Relaxed structures: Fm-3m NaF(100) on R-3 Y6WO12(01-12)

6 cells of NaF(100) on 1 of Y6WO12(01-12), with [011] along [01-1-1]; the film is strained by +1.0% and −0.2% in the plane and +0.1% along its normal. The learned potential PET-MAD placed the film on the substrate, for up to three pairs of terminations. DFT then relaxed up to 6 Å on each side of the interface, with the rest of the substrate held and the rest of the film rigid, and the same atoms of each slab alone.

The interface (48 F, 48 Na, 60 O, 5 W and 30 Y atoms), relaxed in r2SCAN+rVV10:
191
Lattice="6.4185 0 0 0 9.7368 0 0 0 51.84" pbc="T T F"
O 6.116 1.258 6.62
Y 6.283 9.087 7.439
O 2.111 8.631 7.647
Y 0.535 2.374 8.13
O 6.152 7.045 8.102
O 2.733 1.651 8.155
Y 1.646 6.368 8.843
O 4.524 9.268 8.906
W 2.695 9.717 9.049
O 1.423 4.129 9.082
O 3.716 5.506 9.053
O 0.73 0.428 9.277
Y 3.487 3.418 9.503
O 5.558 2.807 9.824
Y 4.873 7.079 9.933
O 2.448 8.135 10.184
O 3.169 1.045 10.634
O 0.381 6.11 10.642
Y 5.491 0.79 10.932
Y 0.536 4.03 11.232
O 5.745 8.457 11.531
O 2.902 3.747 11.638
O 3.763 6.407 12.056
Y 1.268 7.479 12.132
O 0.501 2.033 12.165
Y 2.526 1.447 12.825
O 4.63 0.777 13.037
O 5.376 4.354 12.963
W 3.518 4.868 13.132
O 2.406 8.96 13.227
O 1.66 5.382 13.302
Y 4.51 8.29 13.439
Y 5.769 2.277 14.133
O 0.095 7.718 14.076
O 3.3 3.273 14.206
O 4.08 5.95 14.635
O 1.274 1.242 14.725
Y 0.039 5.698 14.992
Y 1.545 8.907 15.343
O 0.31 3.626 15.609
O 3.923 8.655 15.699
O 4.702 1.595 16.128
Y 2.234 2.592 16.201
O 1.489 6.888 16.258
Y 3.493 6.315 16.895
O 6.343 9.223 17.032
O 5.596 5.646 17.107
W 4.485 0 17.202
O 3.373 4.091 17.297
O 2.627 0.514 17.371
Y 5.477 3.422 17.509
O 1.062 2.849 18.145
Y 0.318 7.145 18.203
O 4.267 8.141 18.275
O 5.047 1.081 18.705
O 2.241 6.111 18.795
Y 1.006 0.83 19.061
Y 2.512 4.038 19.412
O 1.277 8.495 19.678
O 4.889 3.787 19.768
O 5.669 6.464 20.198
O 2.456 2.019 20.328
Y 3.2 7.46 20.27
Y 4.46 1.447 20.964
O 0.891 4.354 21.102
O 0.145 0.777 21.176
W 5.452 4.868 21.271
O 3.594 5.382 21.441
O 4.34 8.96 21.366
Y 0.025 8.29 21.578
O 2.041 7.705 22.232
Y 1.3 2.264 22.261
O 5.209 3.329 22.358
O 6.046 5.988 22.77
O 3.224 1.273 22.872
Y 1.99 5.688 23.136
Y 3.476 8.933 23.484
O 2.197 3.614 23.777
O 5.798 8.675 23.769
O 0.147 1.624 24.204
Y 4.105 2.645 24.479
O 3.383 6.869 24.507
Y 5.44 6.306 24.915
O 1.808 9.31 25.105
W 6.316 0.049 25.295
O 1.104 5.578 25.26
O 4.482 0.497 25.43
O 5.261 4.21 25.418
Y 0.935 3.375 25.581
O 2.832 2.636 26.336
Y 1.975 7.289 26.256
O 6.248 8.098 26.261
O 0.389 1.101 26.765
Y 2.776 0.602 27.033
O 3.403 8.326 27.321
Na 5.449 8.481 28.319
F 1.388 6.641 28.453
F 4.369 0.714 28.874
Na 6.193 2.031 28.943
F 1.671 0.514 29.114
Na 3.036 5.207 29.089
F 1.311 3.714 29.166
Na 6.163 5.291 29.197
F 4.653 3.714 29.313
Na 2.991 2.361 29.376
F 4.561 6.784 29.416
Na 2.792 8.23 29.393
Na 1.333 0.437 31.438
Na 4.554 0.427 31.409
F 6.157 2.025 31.433
F 2.952 2.076 31.547
Na 1.304 3.672 31.489
Na 4.588 3.704 31.529
F 2.891 5.317 31.469
F 6.191 5.313 31.55
F 2.917 8.52 31.542
F 6.169 8.556 31.494
Na 1.29 6.922 31.609
Na 4.58 6.914 31.565
F 1.334 0.434 33.784
F 4.543 0.433 33.773
Na 6.148 2.042 33.766
Na 2.939 2.051 33.797
F 1.328 3.673 33.793
F 4.549 3.683 33.798
Na 2.932 5.292 33.789
Na 6.151 5.295 33.826
F 1.332 6.926 33.828
F 4.543 6.92 33.813
Na 2.94 8.56 33.809
Na 6.144 8.565 33.79
Na 1.333 0.433 36.086
Na 4.542 0.433 36.086
F 2.937 2.056 36.086
F 6.146 2.056 36.086
Na 1.333 3.678 36.086
Na 4.542 3.678 36.086
F 2.937 5.301 36.086
F 6.146 5.301 36.086
Na 1.333 6.924 36.086
Na 4.542 6.924 36.086
F 2.937 8.547 36.086
F 6.146 8.547 36.086
F 1.333 0.433 38.361
F 4.542 0.433 38.361
Na 2.937 2.056 38.361
Na 6.146 2.056 38.361
F 1.333 3.678 38.361
F 4.542 3.678 38.361
Na 2.937 5.301 38.361
Na 6.146 5.301 38.361
F 1.333 6.924 38.361
F 4.542 6.924 38.361
Na 2.937 8.547 38.361
Na 6.146 8.547 38.361
Na 1.333 0.433 40.636
Na 4.542 0.433 40.636
F 2.937 2.056 40.636
F 6.146 2.056 40.636
Na 1.333 3.678 40.636
Na 4.542 3.678 40.636
F 2.937 5.301 40.636
F 6.146 5.301 40.636
Na 1.333 6.924 40.636
Na 4.542 6.924 40.636
F 2.937 8.547 40.636
F 6.146 8.547 40.636
F 1.34 0.436 42.922
F 4.549 0.436 42.922
Na 2.943 2.058 42.928
Na 6.152 2.058 42.928
F 1.34 3.682 42.922
F 4.549 3.682 42.922
Na 2.943 5.304 42.928
Na 6.152 5.304 42.928
F 1.34 6.927 42.922
F 4.549 6.927 42.922
Na 2.943 8.55 42.928
Na 6.152 8.55 42.928
Na 1.333 0.43 45.2
Na 4.542 0.43 45.2
F 2.939 2.054 45.235
F 6.149 2.054 45.235
Na 1.333 3.676 45.2
Na 4.542 3.676 45.2
F 2.939 5.299 45.235
F 6.149 5.299 45.235
Na 1.333 6.921 45.2
Na 4.542 6.921 45.2
F 2.939 8.545 45.235
F 6.149 8.545 45.235

The strained slab of Fm-3m NaF(100) alone (48 F and 48 Na atoms), relaxed in r2SCAN+rVV10:
96
Lattice="6.4185 0 0 0 9.7368 0 0 0 30.24" pbc="T T F"
F 1.319 0.429 7.118
F 4.528 0.429 7.119
Na 2.923 2.052 7.134
Na 6.133 2.052 7.136
F 1.319 3.675 7.118
F 4.528 3.675 7.117
Na 2.924 5.298 7.133
Na 6.132 5.298 7.134
F 1.319 6.921 7.117
F 4.529 6.921 7.117
Na 2.924 8.543 7.134
Na 6.133 8.543 7.134
Na 1.319 0.432 9.412
Na 4.528 0.431 9.414
F 2.924 2.054 9.416
F 6.134 2.055 9.416
Na 1.321 3.677 9.412
Na 4.529 3.678 9.412
F 2.925 5.3 9.415
F 6.134 5.3 9.416
Na 1.32 6.923 9.412
Na 4.53 6.923 9.412
F 2.924 8.546 9.416
F 6.134 8.546 9.416
F 1.322 0.433 11.703
F 4.531 0.433 11.704
Na 2.926 2.055 11.704
Na 6.136 2.057 11.704
F 1.322 3.679 11.703
F 4.531 3.679 11.703
Na 2.925 5.302 11.704
Na 6.133 5.302 11.704
F 1.321 6.924 11.703
F 4.53 6.925 11.703
Na 2.924 8.546 11.703
Na 6.133 8.548 11.704
Na 1.323 0.431 13.991
Na 4.532 0.431 13.991
F 2.928 2.054 13.991
F 6.137 2.054 13.991
Na 1.323 3.677 13.991
Na 4.532 3.677 13.991
F 2.928 5.3 13.991
F 6.137 5.3 13.991
Na 1.323 6.923 13.991
Na 4.532 6.923 13.991
F 2.928 8.545 13.991
F 6.137 8.545 13.991
F 1.323 0.431 16.266
F 4.532 0.431 16.266
Na 2.928 2.054 16.266
Na 6.137 2.054 16.266
F 1.323 3.677 16.266
F 4.532 3.677 16.266
Na 2.928 5.3 16.266
Na 6.137 5.3 16.266
F 1.323 6.923 16.266
F 4.532 6.923 16.266
Na 2.928 8.545 16.266
Na 6.137 8.545 16.266
Na 1.323 0.431 18.541
Na 4.532 0.431 18.541
F 2.928 2.054 18.541
F 6.137 2.054 18.541
Na 1.323 3.677 18.541
Na 4.532 3.677 18.541
F 2.928 5.3 18.541
F 6.137 5.3 18.541
Na 1.323 6.923 18.541
Na 4.532 6.923 18.541
F 2.928 8.545 18.541
F 6.137 8.545 18.541
F 1.331 0.435 20.827
F 4.54 0.435 20.827
Na 2.934 2.057 20.833
Na 6.143 2.057 20.833
F 1.331 3.68 20.827
F 4.54 3.68 20.827
Na 2.934 5.303 20.833
Na 6.143 5.303 20.833
F 1.331 6.926 20.827
F 4.54 6.926 20.827
Na 2.934 8.548 20.833
Na 6.143 8.548 20.833
Na 1.324 0.429 23.105
Na 4.533 0.429 23.105
F 2.93 2.052 23.14
F 6.139 2.052 23.14
Na 1.324 3.674 23.105
Na 4.533 3.674 23.105
F 2.93 5.298 23.14
F 6.139 5.298 23.14
Na 1.324 6.92 23.105
Na 4.533 6.92 23.105
F 2.93 8.543 23.14
F 6.139 8.543 23.14

The interface (48 F, 48 Na, 60 O, 5 W and 30 Y atoms), relaxed in r2SCAN+rVV10:
191
Lattice="6.4185 0 0 0 9.7368 0 0 0 51.2" pbc="T T F"
Y 4.757 5.492 6.51
O 5.141 3.493 6.76
O 2.298 8.449 7.153
O 2.605 1.571 7.446
O 6.058 6.76 7.378
Y 0.389 2.398 7.713
O 3.641 5.606 8.249
Y 1.548 6.46 8.319
W 2.592 9.689 8.433
O 1.448 4.049 8.523
O 4.447 9.332 8.586
Y 3.52 3.224 8.82
O 0.802 0.462 8.897
O 5.582 2.84 9.444
Y 4.769 7.244 9.469
O 2.404 8.078 9.687
O 3.182 1.252 10.039
O 0.284 6.129 10.065
Y 5.463 0.798 10.404
Y 0.582 4.056 10.749
O 2.951 3.86 11.039
O 5.742 8.454 11.013
O 3.769 6.449 11.505
Y 1.265 7.478 11.589
O 0.52 2.073 11.674
Y 2.526 1.447 12.277
O 5.376 4.354 12.415
O 4.63 0.777 12.489
W 3.518 4.868 12.584
O 2.406 8.96 12.679
O 1.66 5.382 12.754
Y 4.51 8.29 12.891
O 0.095 7.718 13.528
Y 5.769 2.277 13.585
O 3.3 3.273 13.658
O 4.08 5.95 14.087
O 1.274 1.242 14.177
Y 0.039 5.698 14.443
Y 1.545 8.907 14.794
O 0.31 3.626 15.061
O 3.923 8.655 15.151
O 4.702 1.595 15.58
Y 2.234 2.592 15.653
O 1.489 6.888 15.71
Y 3.493 6.315 16.347
O 6.343 9.223 16.484
O 5.596 5.646 16.559
W 4.485 0 16.654
O 3.373 4.091 16.749
O 2.627 0.514 16.823
Y 5.477 3.422 16.961
O 1.062 2.849 17.597
Y 0.318 7.145 17.654
O 4.267 8.141 17.727
O 5.047 1.081 18.157
O 2.241 6.111 18.247
Y 1.006 0.83 18.513
Y 2.512 4.038 18.864
O 1.277 8.495 19.13
O 4.889 3.787 19.22
O 5.669 6.464 19.65
Y 3.2 7.46 19.722
O 2.456 2.019 19.78
Y 4.46 1.447 20.416
O 0.145 0.777 20.628
O 0.891 4.354 20.554
W 5.452 4.868 20.723
O 4.34 8.96 20.818
O 3.594 5.382 20.893
Y 0.025 8.29 21.03
O 2.029 7.672 21.634
Y 1.277 2.276 21.695
O 5.196 3.287 21.795
O 3.202 1.276 22.288
O 6.04 5.89 22.272
Y 1.987 5.698 22.572
Y 3.496 8.929 22.895
O 2.225 3.621 23.234
O 5.803 8.512 23.287
O 0.127 1.648 23.62
Y 4.147 2.479 23.849
O 3.396 6.894 23.847
O 1.747 9.263 24.386
Y 5.454 6.511 24.512
O 4.508 0.383 24.746
W 6.37 0.058 24.818
O 1.136 5.677 24.933
Y 0.961 3.285 24.969
O 5.277 4.146 24.958
Y 2.192 7.399 25.647
O 2.882 2.82 25.832
O 6.374 8.226 25.909
O 0.267 1.271 26.178
O 4.009 6.392 26.435
Y 4.036 4.322 26.67
F 1.984 7.614 28.051
Na 0.287 9.235 28.057
Na 0.447 2.336 28.384
F 5.392 4.151 28.449
F 2.41 4.385 28.463
Na 0.4 6.031 28.503
Na 3.69 9.163 28.558
Na 3.653 6.327 28.745
F 1.988 0.833 28.798
F 5.17 1.012 28.77
Na 3.495 2.341 28.77
F 5.339 7.638 28.875
F 0.493 5.883 30.83
F 0.48 2.673 30.863
Na 2.077 4.272 30.886
Na 5.285 4.253 30.875
F 3.652 5.93 30.922
Na 2.013 0.972 30.992
Na 5.298 0.978 30.958
F 3.657 2.652 30.955
Na 2.003 7.574 31.006
Na 5.306 7.569 31.026
F 3.629 9.1 30.962
F 0.457 9.129 31.107
Na 0.46 2.652 33.213
Na 3.667 2.653 33.238
F 2.061 4.277 33.216
F 5.278 4.278 33.203
Na 0.461 5.884 33.227
Na 3.667 5.888 33.237
Na 3.666 9.141 33.249
F 2.065 1.035 33.269
F 5.269 1.036 33.254
F 2.061 7.501 33.264
F 5.273 7.5 33.273
Na 0.456 9.145 33.304
Na 2.065 1.027 35.536
Na 5.274 1.027 35.536
F 0.46 2.65 35.536
F 3.67 2.65 35.536
Na 2.065 4.272 35.536
Na 5.274 4.272 35.536
F 0.46 5.895 35.536
F 3.67 5.895 35.536
Na 2.065 7.518 35.536
Na 5.274 7.518 35.536
F 0.46 9.141 35.536
F 3.67 9.141 35.536
F 2.065 1.027 37.812
F 5.274 1.027 37.812
Na 0.46 2.65 37.812
Na 3.67 2.65 37.812
F 2.065 4.272 37.812
F 5.274 4.272 37.812
Na 0.46 5.895 37.812
Na 3.67 5.895 37.812
F 2.065 7.518 37.812
F 5.274 7.518 37.812
Na 0.46 9.141 37.812
Na 3.67 9.141 37.812
Na 2.065 1.027 40.087
Na 5.274 1.027 40.087
F 0.46 2.65 40.087
F 3.67 2.65 40.087
Na 2.065 4.272 40.087
Na 5.274 4.272 40.087
F 0.46 5.895 40.087
F 3.67 5.895 40.087
Na 2.065 7.518 40.087
Na 5.274 7.518 40.087
F 0.46 9.141 40.087
F 3.67 9.141 40.087
F 2.072 1.03 42.373
F 5.282 1.03 42.373
Na 0.467 2.652 42.378
Na 3.676 2.652 42.378
F 2.072 4.276 42.373
F 5.282 4.276 42.373
Na 0.467 5.898 42.378
Na 3.676 5.898 42.378
F 2.072 7.521 42.373
F 5.282 7.521 42.373
Na 0.467 9.144 42.378
Na 3.676 9.144 42.378
Na 2.066 1.024 44.65
Na 5.275 1.024 44.65
F 0.462 2.648 44.685
F 3.672 2.648 44.685
Na 2.066 4.27 44.65
Na 5.275 4.27 44.65
F 0.462 5.893 44.685
F 3.672 5.893 44.685
Na 2.066 7.515 44.65
Na 5.275 7.515 44.65
F 0.462 9.139 44.685
F 3.672 9.139 44.685
